Relaxed structures: Ia-3 La2O3(110) on Pm-3m TlCl(110)

2 cells of La2O3(110) on 9 of TlCl(110), with [001] along [2-21]; the film is strained by +0.5% and +0.5% in the plane and −0.4% along its normal. The learned potential PET-MAD placed the film on the substrate, for up to three pairs of terminations. DFT then relaxed up to 6 Å on each side of the interface, with the rest of the substrate held and the rest of the film rigid, and the same atoms of each slab alone.

The strained slab of Ia-3 La2O3(110) alone (80 La and 120 O atoms), relaxed in r2SCAN+rVV10:
200
Lattice="3.7962 10.7372 0 -15.1848 5.3686 0 0 0 32" pbc="T T F"
O 0.564 4.291 6.88
O -2.973 5.723 6.938
O -5.13 12.345 6.88
O -8.667 13.776 6.938
La -5.155 4.908 6.972
La -10.849 12.961 6.971
O -11.021 7.761 7.13
O -1.531 10.445 7.13
La -1.649 3.683 7.176
O -7.505 4.749 7.242
La -9.268 6.333 7.181
O 1.985 7.434 7.242
La 0.222 9.017 7.181
La -7.344 11.736 7.178
La -13.371 7.779 7.336
La -3.881 10.463 7.336
O -0.499 1.645 7.446
O -6.194 9.697 7.446
O -4.08 3.058 7.523
O -9.774 11.111 7.523
La -8.486 3.068 8.677
La 1.005 5.752 8.676
O -8.561 7.693 8.838
O 0.929 10.377 8.838
O -10.006 5.058 8.899
O -5.133 6.08 8.914
O -0.515 7.742 8.899
O -10.827 14.133 8.914
La -2.735 6.706 9.042
La -10.366 9.324 8.96
La -0.875 12.008 8.96
La -8.43 14.759 9.043
O -13.318 6.176 9.149
O -3.827 8.86 9.148
O -12.77 9.196 9.146
O -3.28 11.88 9.146
O -1.207 4.735 9.195
O -6.901 12.788 9.195
La -0.515 0.213 9.264
La -6.209 8.265 9.264
O -4.158 2.902 10.748
O -9.852 10.955 10.748
O -7.766 4.074 10.819
La -9.05 6.21 10.84
O 1.725 6.759 10.819
La 0.44 8.895 10.84
O -0.324 1.9 10.971
La -5.486 4.928 11.046
O -6.018 9.953 10.971
La -11.18 12.981 11.046
La -13.086 7.651 11.05
O -10.659 8.002 11.109
La -3.595 10.335 11.05
O -1.169 10.686 11.109
La -1.923 3.687 11.263
O -3.22 5.815 11.257
O -6.855 6.968 11.344
O 2.636 9.653 11.343
La -7.617 11.739 11.264
O -8.915 13.868 11.257
La -10.447 9.721 12.808
La -0.956 12.406 12.808
O -9.759 5.208 12.889
O -13.409 6.059 12.873
O -0.269 7.892 12.889
O -3.919 8.743 12.873
La -0.637 0.556 13.032
La -8.23 3.238 13.035
La 1.261 5.923 13.035
La -6.331 8.609 13.032
O -12.881 9.109 12.969
O -3.39 11.794 12.969
O -0.923 4.878 13.1
O -6.617 12.931 13.1
O -2.429 2.176 13.191
O -5.798 3.814 13.18
O -8.123 10.229 13.191
O -11.492 11.867 13.18
La -2.433 6.881 13.259
La -8.127 14.934 13.259
O -6.97 7.019 14.73
O 2.521 9.704 14.73
La -12.874 7.552 14.805
O -10.51 8.391 14.816
La -3.383 10.236 14.805
O -1.019 11.075 14.816
O -3.338 5.416 14.941
O -9.033 13.469 14.941
La -1.696 3.6 15.031
La -9.288 6.287 15.028
La 0.202 8.971 15.028
La -7.39 11.653 15.031
O -0.047 1.786 15.122
O -5.741 9.839 15.122
O -8.066 4.183 15.241
O 1.425 6.868 15.241
La -5.701 5.025 15.257
O -11.602 5.554 15.328
O -2.111 8.238 15.328
La -11.396 13.078 15.257
La -6.652 8.374 16.801
La 2.839 11.059 16.801
O -0.962 5.028 16.867
O -12.771 8.764 16.882
O -3.281 11.448 16.882
O -6.656 13.081 16.867
O -2.469 2.323 16.962
La -2.747 6.649 17.026
La -10.344 9.336 17.026
O -8.163 10.376 16.962
La -0.853 12.02 17.026
La -8.441 14.702 17.026
O -5.69 3.466 17.092
O -11.384 11.519 17.092
O -5.162 6.519 17.183
O -8.82 7.362 17.172
O 0.67 10.046 17.172
O -10.856 14.572 17.183
La 1.364 5.542 17.253
La -4.331 13.595 17.253
O -11.742 5.604 18.724
O -2.251 8.289 18.724
O -0.174 1.39 18.811
La -1.487 3.526 18.798
O -5.868 9.443 18.811
La -7.181 11.579 18.798
O -7.908 4.571 18.933
O 1.582 7.255 18.933
La -5.489 4.95 19.024
La -13.083 7.63 19.022
La -3.593 10.314 19.022
La -11.183 13.003 19.024
O -3.068 5.321 19.115
O -8.762 13.374 19.115
La -9.498 6.362 19.249
O -10.813 8.498 19.234
La -0.008 9.047 19.249
O -1.323 11.182 19.234
O 0.76 4.285 19.32
O -4.934 12.338 19.32
O -5.821 3.351 20.837
La -12.336 4.375 20.788
La -2.845 7.06 20.788
O -11.515 11.404 20.837
O -2.191 2.511 20.86
O -5.295 6.433 20.928
O -7.885 10.564 20.86
O -10.99 14.486 20.928
La -0.63 0.544 20.995
La -8.25 3.242 20.992
La 1.24 5.926 20.992
O -8.51 7.582 21.045
La -6.325 8.597 20.995
O 0.98 10.266 21.045
O -10.01 4.878 21.16
O -13.376 6.533 21.174
O -0.52 7.562 21.16
O -3.885 9.217 21.174
La -10.012 9.549 21.187
La -0.522 12.233 21.187
O 0.56 4.362 22.729
O -2.952 5.68 22.737
O -5.134 12.415 22.729
O -8.647 13.733 22.737
La -5.322 4.852 22.766
La -11.017 12.905 22.766
La -1.718 3.581 23.03
O -10.876 8.128 22.971
O -1.386 10.812 22.971
La -7.413 11.634 23.03
O -7.652 4.422 23.071
La -9.214 6.273 23.077
O 1.839 7.106 23.071
La 0.276 8.957 23.077
O -0.456 1.477 23.215
O -6.15 9.53 23.215
La -13.266 7.718 23.299
La -3.776 10.402 23.299
O -4.051 2.844 23.381
O -9.745 10.897 23.381
O -10.176 4.863 24.593
O -0.685 7.547 24.593
La 0.812 5.635 24.684
O -5.265 6.208 24.669
La -4.882 13.688 24.684
O -10.96 14.261 24.669
La -2.748 6.643 24.837
O -8.485 7.931 24.791
O 1.006 10.615 24.791
La -8.442 14.695 24.837
O -13.375 6.077 24.894
O -3.884 8.762 24.894
La -10.353 9.319 24.879
La -0.863 12.004 24.879
O -1.307 4.696 25.038
O -12.6 9.463 24.989
O -3.109 12.147 24.989
O -7.001 12.749 25.038
La -6.157 8.188 25.079
La 3.334 10.873 25.079
